Relaxed crystal structures

LiUO2(AsO4)·4H2O (P4/n), relaxed in r2SCAN+D4:
{"group": "P4/n", "origin": 2, "cell": {"a": 7.01, "c": 9.1}, "sites": [["Li", "2a", 0.25, 0.75, 0], ["U", "2c", 0.25, 0.25, 0.3895], ["H", "8g", 0.0796, 0.1091, 0.8901], ["H", "8g", 0.0725, 0.8376, 0.2236], ["As", "2b", 0.25, 0.75, 0.5], ["O", "2c", 0.25, 0.25, 0.1932], ["O", "2c", 0.25, 0.25, 0.5856], ["O", "8g", 0.029, 0.8052, 0.1245], ["O", "8g", 0.0712, 0.6842, 0.6129]]}

VO(AsO4)·2H2O (Pc), relaxed in r2SCAN+D4:
{"group": "Pn", "cell": {"a": 6.32, "b": 7.427, "c": 6.31, "beta": 89.74}, "sites": [["V", "2a", 0.25, 0.5988, 0.25], ["As", "2a", 0.2469, 0.4986, 0.7509], ["O", "2a", 0.257, 0.3872, 0.2461], ["O", "2a", 0.2425, 0.9, 0.2656], ["O", "2a", 0.2046, 0.6355, 0.5433], ["O", "2a", 0.2836, 0.6461, 0.9515], ["O", "2a", 0.5455, 0.6477, 0.289], ["O", "2a", 0.9553, 0.6376, 0.21], ["O", "2a", 0.3288, -0.0081, 0.6961], ["H", "2a", 0.2752, 0.9377, 0.4104], ["H", "2a", 0.0985, 0.9445, 0.2397], ["H", "2a", 0.2887, 0.891, 0.7851], ["H", "2a", 0.2441, 0.0927, 0.743]]}

VO(AsO4) (P4/n), relaxed in r2SCAN+D4:
{"group": "P4/n", "origin": 2, "cell": {"a": 6.321, "c": 4.169}, "sites": [["V", "2c", 0.25, 0.25, 0.6339], ["As", "2b", 0.25, 0.75, 0.5], ["O", "2c", 0.25, 0.25, 0.257], ["O", "8g", 0.2, 0.5373, 0.7325]]}

NbO(AsO4) (P4/n), relaxed in r2SCAN+D4:
{"group": "P4/n", "origin": 2, "cell": {"a": 6.538, "c": 4.059}, "sites": [["Nb", "2c", 0.25, 0.25, 0.7949], ["As", "2b", 0.25, 0.75, 0.5], ["O", "2c", 0.25, 0.25, 0.2302], ["O", "8g", 0.193, 0.5467, 0.734]]}

NbVO2(AsO4)2 (P4/n), relaxed in r2SCAN+D4:
{"group": "P4/n", "origin": 2, "cell": {"a": 6.328, "c": 8.301}, "sites": [["Nb", "2c", 0.25, 0.25, 0.4104], ["V", "2c", 0.25, 0.25, 0.899], ["As", "4f", 0.25, 0.75, 0.2417], ["O", "2c", 0.25, 0.25, 0.6195], ["O", "2c", 0.25, 0.25, 0.091], ["O", "8g", 0.1824, 0.5474, 0.3612], ["O", "8g", 0.1839, 0.5397, 0.8708]]}

SbO(AsO4) (P212121), relaxed in r2SCAN+D4:
{"group": "P2_12_12_1", "cell": {"a": 8.724, "b": 9.184, "c": 4.91}, "sites": [["Sb", "4a", 0.3471, 0.104, 0.1152], ["As", "4a", 0.0269, 0.2107, 0.3948], ["O", "4a", 0.326, 0.9745, 0.4224], ["O", "4a", 0.383, 0.2459, 0.8167], ["O", "4a", 0.5199, 0.1978, 0.3077], ["O", "4a", 0.2035, 0.2517, 0.2746], ["O", "4a", 0.5003, 0.9698, 0.9481]]}

BiSb3O4(AsO4)4 (P1), relaxed in r2SCAN+D4:
{"group": "P1", "cell": {"a": 8.776, "b": 9.263, "c": 4.948, "alpha": 89.55, "beta": 90.5, "gamma": 89.61}, "sites": [["Bi", "1a", 0.3447, 0.1049, 0.1142], ["Sb", "1a", 0.1498, 0.8922, 0.615], ["Sb", "1a", 0.6558, 0.6051, 0.384], ["Sb", "1a", 0.8451, 0.396, 0.8921], ["As", "1a", 0.0206, 0.2106, 0.4053], ["As", "1a", 0.4758, 0.788, 0.8893], ["As", "1a", 0.9738, 0.7079, 0.1051], ["As", "1a", 0.5271, 0.2952, 0.6049], ["O", "1a", 0.3271, 0.9703, 0.4407], ["O", "1a", 0.1609, 0.021, 0.9211], ["O", "1a", 0.675, 0.4797, 0.0767], ["O", "1a", 0.8262, 0.5224, 0.58], ["O", "1a", 0.3772, 0.2553, 0.8005], ["O", "1a", 0.117, 0.754, 0.3146], ["O", "1a", 0.618, 0.7438, 0.6795], ["O", "1a", 0.8754, 0.258, 0.1988], ["O", "1a", 0.5275, 0.204, 0.3103], ["O", "1a", 0.9804, 0.7953, 0.8042], ["O", "1a", 0.4841, 0.6991, 0.1884], ["O", "1a", 0.0127, 0.2937, 0.7082], ["O", "1a", 0.1922, 0.2586, 0.283], ["O", "1a", 0.2974, 0.7484, 0.779], ["O", "1a", 0.7997, 0.7505, 0.227], ["O", "1a", 0.6991, 0.2515, 0.7405], ["O", "1a", 0.5078, 0.9657, 0.9405], ["O", "1a", -0.0005, 0.0293, 0.4437], ["O", "1a", 0.5021, 0.4743, 0.5475], ["O", "1a", -0.0004, 0.5285, 0.0561]]}

Ta2VO3(AsO4)3 (P2/c), relaxed in r2SCAN+D4:
{"group": "P2/c", "cell": {"a": 14.401, "b": 4.005, "c": 9.1, "beta": 108.34}, "sites": [["V", "2e", 0, 0.7996, 0.75], ["Ta", "4g", 0.3296, 0.7879, 0.4152], ["As", "4g", 0.1595, 0.5009, 0.0809], ["As", "2f", 0.5, 0.5003, 0.75], ["O", "2e", 0, 0.1957, 0.75], ["O", "4g", 0.3297, 0.2406, 0.4153], ["O", "4g", 0.8858, 0.7246, 0.8013], ["O", "4g", 0.0703, 0.7309, 0.9606], ["O", "4g", 0.411, 0.7375, 0.6345], ["O", "4g", 0.2484, 0.7411, 0.1954], ["O", "4g", 0.2092, 0.7426, 0.4762], ["O", "4g", 0.4506, 0.7377, 0.357]]}

GeTa2MoO7(AsO4)2 (P2/c), relaxed in r2SCAN+D4:
{"group": "P2/c", "cell": {"a": 14.668, "b": 3.955, "c": 9.254, "beta": 108.33}, "sites": [["Mo", "2e", 0, 0.7853, 0.75], ["Ta", "4g", 0.3381, 0.7848, 0.4221], ["As", "4g", 0.1685, 0.5003, 0.0817], ["Ge", "2f", 0.5, 0.5029, 0.75], ["O", "2e", 0, 0.2169, 0.75], ["O", "4g", 0.324, 0.2502, 0.4117], ["O", "4g", 0.8901, 0.7193, 0.8116], ["O", "4g", 0.0741, 0.7208, 0.9585], ["O", "4g", 0.4074, 0.7431, 0.6313], ["O", "4g", 0.2451, 0.7576, 0.1975], ["O", "4g", 0.2066, 0.7527, 0.4717], ["O", "4g", 0.4472, 0.7431, 0.3571]]}

Ta4VO5(AsO4)5 (P4/n), relaxed in r2SCAN+D4:
{"group": "P4/n", "origin": 2, "cell": {"a": 14.525, "c": 3.982}, "sites": [["V", "2c", 0.25, 0.25, 0.794], ["Ta", "8g", 0.6472, 0.0504, 0.7838], ["As", "8g", 0.4467, 0.1533, 0.5003], ["As", "2b", 0.25, 0.75, 0.5], ["O", "2c", 0.25, 0.25, 0.1924], ["O", "8g", 0.6473, 0.0502, 0.2403], ["O", "8g", 0.3746, 0.2195, 0.7251], ["O", "8g", 0.7782, 0.0129, 0.7367], ["O", "8g", 0.6852, 0.1808, 0.7384], ["O", "8g", 0.5167, 0.0889, 0.7399], ["O", "8g", 0.6143, 0.9184, 0.7415]]}

Ta2VO3(AsO4)3 (P-1), relaxed in r2SCAN+D4:
{"group": "P-1", "cell": {"a": 19.29, "b": 6.447, "c": 4.008, "alpha": 90.03, "beta": 89.97, "gamma": 90.08}, "sites": [["V", "2i", 0.9185, 0.752, 0.8003], ["Ta", "2i", 0.2465, 0.7482, 0.7914], ["Ta", "2i", 0.5855, 0.7506, 0.7863], ["As", "2i", 0.0799, 0.7481, 0.4862], ["As", "2i", 0.4158, 0.7496, 0.5084], ["As", "2i", 0.755, 0.7522, 0.5021], ["O", "2i", 0.9185, 0.7526, 0.1959], ["O", "2i", 0.2466, 0.7478, 0.2433], ["O", "2i", 0.5855, 0.7508, 0.2381], ["O", "2i", 0.011, 0.8117, 0.724], ["O", "2i", 0.8249, 0.6892, 0.7293], ["O", "2i", 0.8984, 0.0388, 0.7336], ["O", "2i", 0.9396, 0.4646, 0.7371], ["O", "2i", 0.347, 0.8108, 0.743], ["O", "2i", 0.1465, 0.6882, 0.7375], ["O", "2i", 0.2251, 0.0461, 0.7412], ["O", "2i", 0.2665, 0.4498, 0.7386], ["O", "2i", 0.6863, 0.8121, 0.7383], ["O", "2i", 0.4848, 0.6879, 0.74], ["O", "2i", 0.5639, 0.0479, 0.7335], ["O", "2i", 0.6055, 0.4525, 0.7329]]}

Ta2VO3(AsO4)3 (Cc), relaxed in r2SCAN+D4:
{"group": "Cc", "cell": {"a": 7.636, "b": 21.829, "c": 7.558, "beta": 120.44}, "sites": [["Ta", "4a", 0.985, 0.0855, 0.985], ["Ta", "4a", 0.986, 0.4115, 0.9836], ["V", "4a", 0.0123, 0.7447, 0.0113], ["As", "4a", 0.2205, 0.1264, 0.7188], ["As", "4a", 0.2224, 0.4554, 0.7218], ["As", "4a", 0.2229, 0.7811, 0.7228], ["O", "4a", 0.0444, 0.1746, 0.0326], ["O", "4a", 0.0444, 0.5017, 0.0299], ["O", "4a", 0.0518, 0.8288, 0.0223], ["O", "4a", 0.1025, 0.0814, 0.8025], ["O", "4a", 0.1169, 0.4086, 0.8155], ["O", "4a", 0.1068, 0.7383, 0.8177], ["O", "4a", 0.2263, 0.0661, 0.2218], ["O", "4a", 0.2225, 0.393, 0.2256], ["O", "4a", 0.2122, 0.7257, 0.2152], ["O", "4a", 0.3279, 0.0803, 0.6265], ["O", "4a", 0.3291, 0.409, 0.6282], ["O", "4a", 0.3347, 0.7397, 0.6199], ["O", "4a", 0.3956, 0.1676, 0.9199], ["O", "4a", 0.4014, 0.4979, 0.9144], ["O", "4a", 0.4017, 0.8248, 0.9146]]}

TaO(AsO4) (Cc), relaxed in r2SCAN+D4:
{"group": "Cc", "cell": {"a": 7.702, "b": 7.432, "c": 7.512, "beta": 119.68}, "sites": [["Ta", "4a", 0.485, 0.4962, 0.985], ["As", "4a", 0.4854, 0.1129, 0.7258], ["O", "4a", 0.1872, 0.4819, 0.8194], ["O", "4a", 0.2828, 0.017, 0.1308], ["O", "4a", 0.4714, 0.2415, 0.534], ["O", "4a", 0.4852, 0.44, 0.228], ["O", "4a", 0.4996, 0.2392, 0.9193]]}
